Relaxed structures from a DFT study of an O vacancy in amorphous In-Ga-Zn oxide (In:Ga:Zn = 2:3:1)

They can include metastable forms and reference structures, such as a clean host or a free molecule. Learned potentials proposed many of the starting structures, and made any amorphous part.

A periodic cell (Ga36In24O101Zn12, charge +2), relaxed in r2SCAN:
173
Lattice="13.0351 0 0 0 13.0351 0 0 0 13.0351" pbc="T T T"
Ga 1.757 1.135 0.052
O 11.328 7.007 0.055
O 2.366 10.18 0.06
O 4.323 7.345 0.155
Ga 5.516 3.348 0.389
Ga 0.096 6.32 0.44
O 3.541 0.946 0.492
O 6.812 4.635 0.482
Ga 3.628 5.651 0.569
O 5.126 10.186 0.739
O 8.357 10.315 0.834
O 12.531 4.408 0.937
O 11.927 9.829 0.983
O 8.039 7.55 1.118
In 0.681 11.012 1.133
In 6.714 11.633 1.142
O 8.39 0.115 1.185
Zn 9.816 6.726 1.237
O 1.933 5.676 1.325
O 9.589 4.834 1.43
In 10.063 11.596 1.418
Ga 12.077 1.204 1.458
O 0.8 1.748 1.512
Ga 4.536 8.654 1.562
O 11.957 12.441 1.724
In 1.246 3.721 2.041
In 6.59 6.181 1.967
O 5.453 2.642 2.103
O 4.605 5.497 2.12
Ga 4.222 1.212 2.221
O 5.721 0.02 2.258
Zn 7.161 1.384 2.335
O 12.964 7.112 2.319
O 10.969 2.182 2.523
O 5.975 8.182 2.627
O 3.022 8.608 2.568
In 11.129 4.286 2.699
In 8.189 9.102 2.71
In 11.638 8.643 2.78
O 10.122 10.251 3.024
O 2.89 2.843 3.082
In 1.84 7.01 3.104
O 9.846 7.556 3.06
O 1.243 11.142 3.126
O 7.288 10.97 3.216
Zn 4.413 4.079 3.36
O 8.252 2.275 3.573
O 13.026 4.191 3.617
O 7.382 5.471 3.699
O 3.615 0.358 3.753
O 9.744 12.755 3.787
Ga 9.908 1.552 3.912
Zn 5.211 12.176 4.056
In 2.664 9.992 4.189
Ga 8.155 12.08 4.388
Zn 7.28 3.684 4.509
O 2.401 5.549 4.517
Zn 5.681 8.778 4.492
O 4.624 10.396 4.494
Ga 0.756 12.289 4.493
O 0.884 1.069 4.611
Ga 2.618 1.673 4.584
O 10.285 4.969 4.595
In 8.85 6.522 4.619
Ga 10.824 11.011 4.579
O 11.9 9.378 4.723
O 7.747 8.606 4.793
O 5.386 3.738 4.928
Ga 0.73 4.893 5.104
O 1.892 8.235 5.086
O 6.741 12.969 5.094
O 12.11 12.123 5.217
O 10.775 2.231 5.402
O 5.222 7.333 5.713
O 9.258 11.047 5.736
O 1.883 11.357 5.75
Zn 12.671 1.962 5.88
Ga 10.011 3.791 6.02
O 0.008 6.353 5.951
In 3.234 6.809 6.091
In 12.974 8.495 6.217
Ga 8.011 9.695 6.232
O 3.056 2.248 6.251
O 8.203 3.646 6.259
Ga 4.449 3.461 6.416
O 0.434 3.7 6.457
O 8.229 6.715 6.636
O 6.553 10.698 6.738
Ga 6.331 12.577 6.864
O 4.511 12.776 6.942
O 3.466 4.894 7.134
Ga 6.38 6.962 7.093
Ga 3.103 11.574 7.106
Zn 12.519 12.121 7.163
O 12.662 0.874 7.496
Ga 12.132 5.801 7.465
O 11.251 7.447 7.479
O 10.771 4.537 7.568
O 11.993 10.383 7.631
Zn 10.113 10.811 7.707
O 5.277 2.591 7.808
Ga 9.482 7.415 7.789
O 8.956 9.244 7.774
O 7.424 0.578 7.867
In 7.354 2.817 7.928
O 3.662 9.961 7.871
O 0.952 8.565 7.993
In 1.734 4.037 8.07
O 3.547 7.252 8.134
O 6.015 5.594 8.236
Ga 5.486 10.058 8.179
O 6.342 8.444 8.281
In 3.735 1.245 8.369
O 2.453 12.542 8.529
O 9.349 2.079 8.648
O 0.337 5.465 8.795
Ga 2.585 8.66 8.859
Ga 8.847 0.373 9.032
O 1.919 2.2 8.952
Ga 4.238 5.702 8.957
Ga 0.331 1.319 9.108
O 5.832 11.493 9.248
O 9.948 11.976 9.19
In 10.601 3.448 9.392
In 12.696 9.469 9.393
O 8.854 7.039 9.466
Zn 7.747 8.84 9.567
O 7.399 3.76 9.791
O 2.981 4.549 9.766
O 12.265 2.421 10.076
O 1.644 10.084 10.146
O 0.369 12.784 10.096
In 7.129 5.801 10.213
Ga 2.022 11.907 10.199
Ga 0.626 6.467 10.347
O 2.133 7.564 10.405
O 12.167 7.641 10.357
O 4.095 1.76 10.522
O 5.027 6.111 10.632
O 7.941 0.403 10.721
Ga 6.875 11.831 10.676
O 8.013 10.373 10.806
O 11.02 4.682 10.931
Zn 9.964 10.737 10.869
Zn 7.176 2.375 11.028
Ga 3.083 3.26 11.064
In 10.358 6.654 11.057
O 6.759 7.975 11.182
O 4 9.277 11.178
O 12.005 10.412 11.158
Ga 4.951 7.734 11.445
O 3.392 12.234 11.378
O 10.025 8.768 11.67
Ga 2.02 8.921 11.739
In 12.166 12.62 11.717
O 0.617 5.421 11.836
O 8.56 5.849 11.822
Ga 4.622 0.646 11.936
O 1.564 2.578 11.947
In 12.579 3.543 11.923
O 8.789 2.832 12.135
O 5.798 12.123 12.185
O 10.227 12.12 12.302
O 5.999 1.874 12.446
Ga 11.868 8.813 12.389
Ga 4.054 10.776 12.352
In 9.315 0.955 12.548
In 8.106 8.803 12.471
O 11.536 1.517 12.69
O 3.942 4.069 12.663
O 0.608 8.115 12.663
O 0.911 12.575 12.784
Ga 8.603 4.426 12.98

A periodic cell (Ga36In24O101Zn12, charge +2), relaxed in HSE06:
173
Lattice="13.0351 0 0 0 13.0351 0 0 0 13.0351" pbc="T T T"
Ga 1.75 1.153 0.056
O 11.324 7.009 0.051
O 2.327 10.177 0.056
O 4.333 7.338 0.168
Ga 5.515 3.355 0.388
Ga 0.089 6.324 0.427
O 3.531 0.936 0.487
O 6.816 4.633 0.505
Ga 3.634 5.649 0.581
O 5.095 10.204 0.761
O 8.354 10.318 0.836
O 12.533 4.414 0.925
O 11.965 9.813 0.997
O 8.044 7.557 1.128
In 6.71 11.623 1.138
O 8.398 0.114 1.174
Zn 9.816 6.724 1.244
In 0.679 11.021 1.153
O 1.938 5.673 1.324
Ga 12.072 1.209 1.445
O 9.604 4.834 1.419
In 10.037 11.63 1.444
O 0.784 1.778 1.501
Ga 4.537 8.652 1.567
O 11.935 12.449 1.713
In 1.232 3.737 2.046
In 6.593 6.183 1.977
O 5.441 2.625 2.089
O 4.623 5.48 2.116
Ga 4.243 1.181 2.195
O 5.741 0.007 2.257
Zn 7.173 1.384 2.33
O 12.978 7.135 2.3
O 10.969 2.181 2.524
O 5.978 8.176 2.615
O 3.027 8.597 2.576
In 11.122 4.273 2.692
In 8.205 9.106 2.709
In 11.645 8.644 2.778
O 10.14 10.259 3.016
O 2.859 2.868 3.091
In 1.835 7.015 3.091
O 9.856 7.568 3.065
O 1.248 11.137 3.135
O 7.313 10.967 3.204
Zn 4.417 4.05 3.348
O 8.252 2.268 3.584
O 13.01 4.23 3.602
O 3.62 0.369 3.726
O 7.401 5.481 3.694
O 9.74 12.758 3.794
Ga 9.91 1.551 3.915
Zn 5.208 12.177 4.061
In 2.667 9.982 4.19
Ga 8.16 12.069 4.392
Zn 7.29 3.692 4.524
O 2.381 5.574 4.51
Zn 5.688 8.774 4.478
O 4.62 10.388 4.468
Ga 0.768 12.275 4.511
O 0.893 1.049 4.624
Ga 2.617 1.673 4.561
O 10.267 4.96 4.582
In 8.858 6.527 4.613
Ga 10.83 10.99 4.588
O 11.901 9.358 4.723
O 7.754 8.615 4.782
O 5.391 3.757 4.925
Ga 0.726 4.896 5.097
O 1.897 8.234 5.085
O 6.745 12.945 5.101
O 12.122 12.091 5.224
O 10.781 2.231 5.398
O 5.22 7.344 5.718
O 9.261 11.035 5.729
O 1.916 11.354 5.745
Zn 12.684 1.957 5.898
Ga 10.013 3.787 6.01
O 0 6.346 5.951
In 3.246 6.794 6.07
O 3.091 2.218 6.222
In 12.981 8.47 6.198
Ga 8.01 9.693 6.229
O 8.213 3.635 6.281
Ga 4.453 3.45 6.404
O 0.476 3.693 6.44
O 8.226 6.731 6.621
O 6.558 10.698 6.739
Ga 6.343 12.579 6.875
O 4.526 12.76 6.976
O 3.465 4.883 7.114
Ga 6.38 6.973 7.092
Ga 3.106 11.575 7.121
Zn 12.494 12.129 7.173
O 12.647 0.879 7.524
Ga 12.129 5.81 7.466
O 11.227 7.432 7.451
O 10.801 4.515 7.551
O 11.968 10.402 7.675
Zn 10.091 10.803 7.73
O 5.284 2.58 7.79
Ga 9.468 7.418 7.792
O 8.941 9.239 7.772
O 7.442 0.591 7.859
In 7.352 2.823 7.944
O 3.664 9.967 7.893
O 0.933 8.598 7.971
In 1.742 4.055 8.069
O 3.518 7.236 8.108
O 6.011 5.613 8.233
Ga 5.49 10.064 8.177
O 6.336 8.449 8.283
In 3.736 1.254 8.354
O 2.451 12.55 8.531
O 9.328 2.105 8.725
O 0.34 5.47 8.784
Ga 2.566 8.649 8.827
O 1.928 2.207 8.904
Ga 4.241 5.711 8.95
Ga 8.84 0.386 9.047
Ga 0.355 1.32 9.118
O 9.927 11.987 9.195
O 5.865 11.48 9.252
In 10.66 3.442 9.364
In 12.691 9.468 9.397
O 8.845 7.031 9.467
Zn 7.731 8.828 9.586
O 7.315 3.756 9.799
O 3.006 4.538 9.755
O 12.312 2.455 10.07
O 1.633 10.092 10.136
O 0.391 12.811 10.139
In 7.123 5.792 10.212
Ga 2.029 11.907 10.196
Ga 0.605 6.48 10.34
O 12.14 7.63 10.313
O 2.108 7.579 10.372
O 4.072 1.742 10.517
O 5.035 6.139 10.615
O 7.942 0.393 10.734
Ga 6.88 11.821 10.694
O 8.016 10.365 10.821
O 11.016 4.677 10.914
Zn 9.96 10.751 10.884
Zn 7.184 2.363 11.04
Ga 3.099 3.261 11.064
In 10.354 6.645 11.061
O 6.76 7.985 11.216
O 3.979 9.264 11.214
O 12 10.408 11.161
O 3.39 12.218 11.389
Ga 4.957 7.739 11.464
O 10.027 8.759 11.679
Ga 2.004 8.929 11.717
In 12.178 12.602 11.742
O 0.604 5.431 11.823
O 8.558 5.831 11.809
Ga 4.614 0.638 11.932
O 1.575 2.59 11.945
In 12.589 3.56 11.916
O 8.762 2.814 12.179
O 5.801 12.125 12.192
O 10.241 12.124 12.317
O 5.968 1.883 12.437
Ga 11.862 8.819 12.401
Ga 4.019 10.766 12.377
In 9.33 0.95 12.542
In 8.121 8.803 12.483
O 0.592 8.1 12.612
O 11.533 1.512 12.678
O 3.954 4.084 12.654
O 0.899 12.591 12.828
Ga 8.597 4.426 12.985

A periodic cell (Ga36In24O101Zn12, charge +2), relaxed in r2SCAN:
173
Lattice="13.0351 0 0 0 13.0351 0 0 0 13.0351" pbc="T T T"
Ga 1.73 1.011 0.005
Ga 8.536 4.497 0.027
O 11.517 7.006 0.106
O 3.544 0.976 0.334
Ga 5.493 3.402 0.279
O 5.828 7.7 0.262
O 5.132 10.422 0.29
Ga 3.38 5.612 0.372
O 6.734 4.729 0.469
Ga 0.045 6.021 0.641
O 8.238 10.248 0.709
In 6.74 11.745 0.819
O 8.367 0.16 1.016
O 12.426 4.238 0.971
O 11.714 9.716 1.081
In 0.493 10.85 1.187
O 1.814 5.403 1.334
Ga 4.773 8.91 1.329
O 9.62 4.802 1.433
Zn 10.015 6.678 1.351
Ga 12.017 1.138 1.501
O 0.769 1.579 1.485
In 9.951 11.509 1.457
O 8.296 7.523 1.588
O 11.88 12.358 1.565
In 6.424 6.336 1.939
O 5.738 0.084 2
O 5.393 2.742 1.995
O 4.338 5.748 2.011
Ga 4.243 1.254 2.061
Zn 7.153 1.435 2.103
In 1.143 3.531 2.098
O 3.119 8.888 2.144
O 0.243 7.217 2.198
O 10.999 2.133 2.628
O 5.941 8.418 2.701
In 11.036 4.261 2.834
In 7.983 9.254 2.777
In 2.252 7.06 2.86
In 11.728 8.478 2.86
O 2.877 2.721 2.969
O 9.99 10.056 3.053
O 7.145 11.15 3.103
O 1.071 11.058 3.159
Zn 4.178 4.241 3.254
O 10.474 6.877 3.272
O 8.14 2.303 3.423
O 9.623 12.705 3.525
O 3.713 0.255 3.555
O 7.23 5.492 3.629
O 12.98 4.174 3.652
Ga 9.741 1.495 3.823
Zn 5.332 12.124 3.816
In 2.718 10.049 4.024
Ga 8.106 12.104 4.344
Ga 2.659 1.462 4.384
Zn 7.073 3.657 4.361
O 2.501 5.473 4.353
In 8.868 6.309 4.529
O 4.638 10.472 4.548
O 0.905 0.926 4.559
Zn 5.587 8.801 4.575
Ga 10.702 10.84 4.617
Ga 0.581 12.143 4.647
O 10.075 4.561 4.679
O 2.277 8.15 4.742
O 11.877 9.358 4.747
O 5.159 3.695 4.78
O 7.723 8.585 4.807
Ga 0.792 5.07 4.969
O 11.868 12.116 5.192
O 6.734 12.992 5.151
O 10.251 1.78 5.571
O 5.212 7.244 5.636
O 9.093 11.056 5.605
O 1.907 11.293 5.668
O 0.096 6.48 5.91
In 3.212 6.796 6.031
Zn 0.574 2.061 6.123
O 2.828 2.163 6.089
Ga 9.716 3.46 6.148
O 7.883 3.666 6.158
Ga 7.988 9.688 6.235
Ga 4.221 3.415 6.269
O 0.457 3.97 6.46
In 12.526 8.537 6.492
Zn 11.147 0.317 6.577
O 8.224 6.555 6.558
Ga 6.235 12.495 6.828
O 6.5 10.631 6.865
Ga 6.407 6.863 6.952
O 4.449 12.735 7.046
O 3.365 4.878 7.074
Ga 3.006 11.545 7.095
Ga 12.141 5.555 7.234
O 12.678 1.079 7.421
O 11.152 7.148 7.379
O 10.748 4.344 7.458
O 5.122 2.583 7.665
Ga 9.415 7.308 7.743
O 8.938 9.136 7.71
O 3.604 9.93 7.836
O 11.651 10.047 7.839
O 0.897 8.585 7.95
In 6.965 3.54 7.959
O 5.953 5.481 8.098
O 3.529 7.243 8.112
O 10.068 12.697 8.052
In 1.691 4.185 8.178
O 6.374 8.27 8.179
Ga 5.398 9.812 8.158
Zn 9.962 10.815 8.185
O 8.998 2.48 8.343
O 7.07 0.014 8.397
In 3.621 1.247 8.358
O 2.345 12.561 8.491
Ga 8.793 0.723 8.709
O 0.138 5.43 8.829
Ga 2.503 8.647 8.81
O 1.797 2.26 8.891
Ga 4.245 5.746 8.973
Ga 0.215 1.299 9.116
In 10.485 3.521 9.353
O 8.967 6.865 9.454
Zn 7.754 9.02 9.46
In 12.756 9.56 9.476
O 5.781 10.749 9.732
O 2.99 4.592 9.802
O 7.331 3.974 9.938
O 8.549 10.806 9.892
O 12.065 2.375 10.065
O 1.703 10.089 10.088
Ga 7.134 12.069 10.096
Ga 2.016 11.901 10.186
O 0.394 12.865 10.234
In 7.202 6.013 10.308
O 1.945 7.518 10.288
O 4.016 1.764 10.439
Ga 0.48 6.417 10.356
O 8.293 0.643 10.554
O 5.13 6.165 10.584
O 12.199 7.759 10.615
Zn 7.298 2.425 11.007
Ga 3.002 3.22 11.048
O 10.941 4.694 10.952
O 6.867 8.184 10.964
In 10.373 6.689 11.114
O 3.98 9.155 11.101
O 11.899 10.412 11.218
O 3.534 12.164 11.22
Zn 9.864 10.511 11.26
Ga 4.801 10.801 11.435
Ga 5.006 7.666 11.616
O 6.098 12.319 11.732
Ga 4.657 0.665 11.812
Ga 2.258 8.599 11.759
O 1.477 2.498 11.914
In 12.479 3.463 11.917
O 0.55 5.42 11.892
O 9.896 8.675 11.886
In 12.194 12.497 11.85
O 8.536 6.092 12.052
O 8.806 2.925 12.197
O 5.991 1.94 12.324
O 10.193 12.089 12.337
In 9.396 0.997 12.445
Ga 11.966 8.819 12.446
O 3.888 4.042 12.572
O 11.555 1.474 12.706
O 3.334 7.265 12.668
In 7.955 8.335 12.722
O 0.876 9.16 12.809
O 1.045 12.332 12.808

A periodic cell (Ga36In24O101Zn12, charge +2), relaxed in HSE06:
173
Lattice="13.0351 0 0 0 13.0351 0 0 0 13.0351" pbc="T T T"
Ga 1.721 1.027 0.001
Ga 8.541 4.487 0.047
O 11.521 7.005 0.112
O 3.533 0.961 0.32
Ga 5.495 3.405 0.266
O 5.819 7.698 0.262
O 5.144 10.423 0.298
Ga 3.383 5.611 0.385
O 6.744 4.717 0.488
Ga 0.04 6.016 0.644
O 8.247 10.255 0.702
In 6.747 11.736 0.818
O 8.376 0.153 1.006
O 12.434 4.231 0.96
O 11.743 9.699 1.102
In 0.477 10.863 1.194
O 1.814 5.411 1.338
Ga 4.784 8.911 1.336
O 9.64 4.803 1.437
Zn 10.012 6.681 1.365
Ga 12.017 1.136 1.488
O 0.757 1.609 1.469
In 9.938 11.54 1.475
O 8.288 7.532 1.574
O 11.868 12.361 1.589
In 6.426 6.34 1.937
O 5.753 0.074 1.989
Ga 4.255 1.228 2.029
O 5.379 2.724 1.972
O 4.363 5.721 1.998
Zn 7.162 1.429 2.101
In 1.136 3.548 2.107
O 0.231 7.211 2.208
O 3.135 8.856 2.152
O 10.989 2.116 2.623
O 5.963 8.417 2.689
In 11.031 4.224 2.827
In 8.002 9.253 2.775
In 2.225 7.065 2.872
In 11.738 8.484 2.876
O 2.86 2.73 2.955
O 9.994 10.082 3.047
O 7.159 11.142 3.091
Zn 4.213 4.195 3.216
O 1.079 11.048 3.157
O 10.427 6.95 3.28
O 8.135 2.303 3.429
O 3.718 0.264 3.526
O 9.604 12.714 3.536
O 12.964 4.194 3.639
O 7.244 5.507 3.622
Ga 9.731 1.494 3.829
Zn 5.331 12.125 3.814
In 2.715 10.037 4.024
Ga 8.104 12.082 4.349
Ga 2.657 1.462 4.351
Zn 7.088 3.673 4.381
O 2.464 5.497 4.353
In 8.867 6.321 4.527
O 4.629 10.467 4.512
O 0.918 0.912 4.564
Zn 5.598 8.806 4.557
Ga 10.704 10.837 4.621
Ga 0.588 12.136 4.647
O 10.065 4.574 4.655
O 2.293 8.149 4.742
O 5.167 3.706 4.776
O 7.719 8.612 4.803
O 11.863 9.35 4.763
Ga 0.767 5.079 4.972
O 11.875 12.107 5.19
O 6.734 12.964 5.159
O 10.245 1.794 5.569
O 5.213 7.262 5.64
O 9.095 11.044 5.604
O 1.922 11.296 5.661
O 0.039 6.48 5.897
In 3.231 6.782 6.009
O 2.845 2.152 6.053
Ga 9.728 3.48 6.127
Zn 0.634 2.05 6.154
O 7.9 3.669 6.188
Ga 7.987 9.687 6.246
Ga 4.221 3.412 6.255
O 0.478 3.974 6.457
O 8.223 6.585 6.546
In 12.477 8.534 6.518
Zn 11.155 0.327 6.575
Ga 6.241 12.491 6.841
Ga 6.405 6.873 6.949
O 6.498 10.629 6.875
O 3.357 4.871 7.046
Ga 3.006 11.551 7.096
O 4.458 12.727 7.071
Ga 12.139 5.565 7.243
O 12.683 1.083 7.427
O 10.769 4.328 7.443
O 11.131 7.141 7.407
O 5.125 2.58 7.647
O 8.918 9.135 7.729
Ga 9.396 7.311 7.766
O 3.597 9.937 7.846
O 0.869 8.589 7.943
O 11.63 10.032 7.88
In 6.953 3.555 7.968
O 10.047 12.71 8.038
O 5.931 5.478 8.057
O 3.495 7.23 8.092
In 1.704 4.204 8.17
O 6.358 8.273 8.182
Ga 5.388 9.815 8.159
Zn 9.953 10.827 8.214
O 7.077 0.006 8.41
In 3.632 1.254 8.353
O 8.985 2.501 8.425
O 2.35 12.575 8.482
Ga 8.791 0.734 8.724
O 1.807 2.267 8.832
O 0.149 5.434 8.825
Ga 2.478 8.642 8.786
Ga 4.255 5.758 8.96
Ga 0.24 1.301 9.113
In 10.539 3.515 9.331
O 8.97 6.812 9.461
Zn 7.717 9.045 9.472
In 12.753 9.545 9.493
O 5.797 10.727 9.744
O 3.013 4.586 9.783
O 8.559 10.809 9.916
O 7.221 3.977 9.952
O 12.103 2.389 10.062
O 1.694 10.096 10.057
Ga 7.139 12.065 10.105
Ga 2.023 11.896 10.164
O 0.411 12.875 10.243
In 7.214 6.004 10.342
O 1.925 7.534 10.28
O 4 1.758 10.429
Ga 0.473 6.419 10.358
O 8.299 0.633 10.567
O 5.146 6.195 10.554
O 12.19 7.751 10.622
O 10.951 4.686 10.937
Zn 7.31 2.423 11.011
Ga 3.021 3.23 11.046
O 6.884 8.174 10.982
In 10.373 6.677 11.124
O 3.978 9.159 11.13
O 11.902 10.404 11.231
O 3.532 12.156 11.21
Zn 9.863 10.501 11.301
Ga 4.8 10.802 11.444
Ga 5.004 7.665 11.62
O 6.091 12.316 11.729
Ga 4.649 0.663 11.8
Ga 2.262 8.584 11.764
In 12.201 12.488 11.838
O 1.488 2.506 11.899
In 12.493 3.47 11.912
O 0.542 5.425 11.892
O 9.895 8.656 11.896
O 8.548 6.069 12.06
O 8.792 2.909 12.23
O 5.971 1.944 12.308
O 10.216 12.095 12.35
In 9.406 0.99 12.441
Ga 11.979 8.812 12.461
O 3.896 4.053 12.564
O 3.331 7.239 12.641
O 11.554 1.466 12.696
In 7.958 8.342 12.727
O 0.886 9.17 12.802
O 1.018 12.352 12.835

A periodic cell (Ga36In24O101Zn12), relaxed in r2SCAN:
173
Lattice="13.0351 0 0 0 13.0351 0 0 0 13.0351" pbc="T T T"
Ga 1.824 1.131 0.123
O 4.323 7.368 0.111
O 11.268 6.89 0.196
Ga 5.563 3.353 0.332
O 3.636 0.98 0.43
O 6.852 4.639 0.451
Ga 3.615 5.684 0.542
Ga 0.081 6.192 0.551
O 5.183 10.152 0.58
O 8.505 0.032 0.911
O 8.511 10.276 0.921
O 12.524 4.321 0.997
In 6.806 11.564 0.99
In 0.693 10.834 1.095
O 8.07 7.559 1.2
O 11.817 9.714 1.291
O 11.847 12.418 1.303
Ga 12.053 1.209 1.418
O 1.95 5.623 1.364
Zn 9.758 6.605 1.363
O 0.78 1.722 1.537
O 9.585 4.707 1.501
Ga 4.494 8.701 1.503
In 10.055 11.533 1.779
In 6.567 6.2 1.946
O 5.53 2.66 2.046
O 5.895 0.004 2.101
Ga 4.418 1.164 2.098
Zn 7.373 1.309 2.085
In 1.23 3.692 2.107
O 4.597 5.506 2.088
O 12.904 6.839 2.501
O 2.951 8.648 2.495
O 11.032 2.125 2.615
O 5.9 8.173 2.607
In 11.155 4.234 2.772
In 8.188 9.04 2.844
O 2.929 2.805 2.941
In 11.61 8.437 2.908
In 1.855 7.021 3.093
O 7.22 10.918 3.137
O 1.261 11.306 3.05
O 9.816 7.381 3.228
Zn 4.449 4.023 3.253
O 8.204 2.359 3.401
O 10.084 10.088 3.357
O 9.488 12.821 3.463
O 3.775 0.301 3.588
O 13.03 4.087 3.733
O 7.283 5.447 3.701
Ga 9.783 1.542 3.851
Zn 5.33 12.063 3.895
In 2.601 10.059 4.103
Ga 2.66 1.531 4.311
Zn 7.163 3.608 4.445
O 12.527 9.499 4.381
O 4.585 10.363 4.369
Ga 8.14 11.98 4.352
Zn 5.639 8.759 4.503
O 0.933 0.965 4.55
O 2.325 5.604 4.576
Ga 0.563 12.201 4.568
O 10.222 4.748 4.657
In 8.786 6.323 4.731
O 5.267 3.673 4.905
O 7.657 8.588 4.894
Ga 10.955 10.58 5.012
O 6.723 12.916 5.031
Ga 0.633 5.034 5.133
O 2.014 8.259 5.109
O 11.836 12.212 5.069
O 10.361 1.901 5.567
O 9.112 11.081 5.662
O 1.814 11.299 5.715
O 5.203 7.327 5.763
O 12.812 6.481 5.938
O 2.796 2.288 5.979
Ga 9.887 3.608 6.122
In 0.103 8.616 6.133
Zn 0.672 2.038 6.178
O 8.047 3.76 6.221
In 3.226 6.851 6.161
Ga 4.19 3.465 6.316
Ga 7.967 9.773 6.291
Zn 11.141 0.336 6.555
O 0.434 3.934 6.586
O 8.223 6.694 6.726
O 11.396 9.824 6.676
O 6.423 10.694 6.729
Ga 6.24 12.597 6.798
O 4.412 12.823 6.887
Ga 6.368 6.984 7.136
Ga 3.012 11.591 7.079
O 3.378 4.928 7.162
O 12.707 1.007 7.416
O 10.756 4.503 7.536
Ga 12.093 5.799 7.512
O 7.156 0.827 7.759
O 5.028 2.699 7.758
O 3.595 9.985 7.84
In 7.077 3.118 7.92
Ga 9.394 7.464 7.909
O 8.837 9.275 7.863
O 11.182 7.346 7.989
Zn 10.318 10.688 8.035
O 10.044 12.564 8.002
O 0.801 8.69 8.066
O 5.981 5.558 8.21
O 3.373 7.267 8.243
Ga 5.4 10.076 8.237
In 1.696 4.15 8.251
O 6.229 8.428 8.356
In 3.758 1.205 8.453
O 9.181 2.363 8.514
O 2.436 12.577 8.525
Ga 8.741 0.589 8.651
O 1.901 2.191 8.787
O 0.305 5.563 8.879
Ga 4.231 5.737 8.976
Ga 2.478 8.768 8.985
Ga 0.329 1.243 9.085
In 12.11 9.123 9.167
O 5.92 11.581 9.151
In 10.644 3.448 9.363
O 8.787 7.043 9.595
Zn 7.631 8.821 9.632
O 7.16 3.784 9.887
O 2.989 4.583 9.866
O 12.341 2.482 9.992
O 1.743 10.136 10.127
Ga 2.055 11.92 10.194
O 0.454 12.858 10.242
In 7.133 5.811 10.38
O 8.084 0.402 10.452
O 4.085 1.75 10.533
Ga 0.659 6.454 10.483
O 5.039 6.169 10.622
O 12.213 7.598 10.634
O 2.037 7.682 10.582
Zn 10.14 10.444 10.633
Ga 7.003 11.844 10.566
O 4.386 9.395 10.799
O 8.117 10.358 10.762
Zn 7.279 2.284 11.001
O 11.016 4.618 10.97
Ga 3.124 3.257 11.135
In 10.397 6.601 11.145
O 6.831 7.918 11.331
O 3.506 12.196 11.323
Ga 4.96 7.806 11.414
O 10.389 12.075 11.624
O 10.161 8.796 11.792
Ga 1.474 9.094 11.757
Ga 4.697 0.589 11.899
In 12.592 3.458 11.927
O 0.623 5.33 11.907
O 8.634 5.781 11.917
In 12.358 12.42 11.917
O 1.605 2.553 11.981
O 12.837 10.233 11.989
O 5.987 12.173 12.082
O 8.839 2.711 12.152
Ga 4.054 10.62 12.156
In 9.506 0.787 12.283
O 6.037 1.872 12.4
In 8.211 8.814 12.531
O 11.602 1.531 12.641
O 3.987 4.1 12.649
Ga 11.878 8.71 12.711
O 1.135 12.521 12.912
Ga 8.657 4.303 13.014
O 0.599 7.959 13.023
O 2.481 10.013 13.024
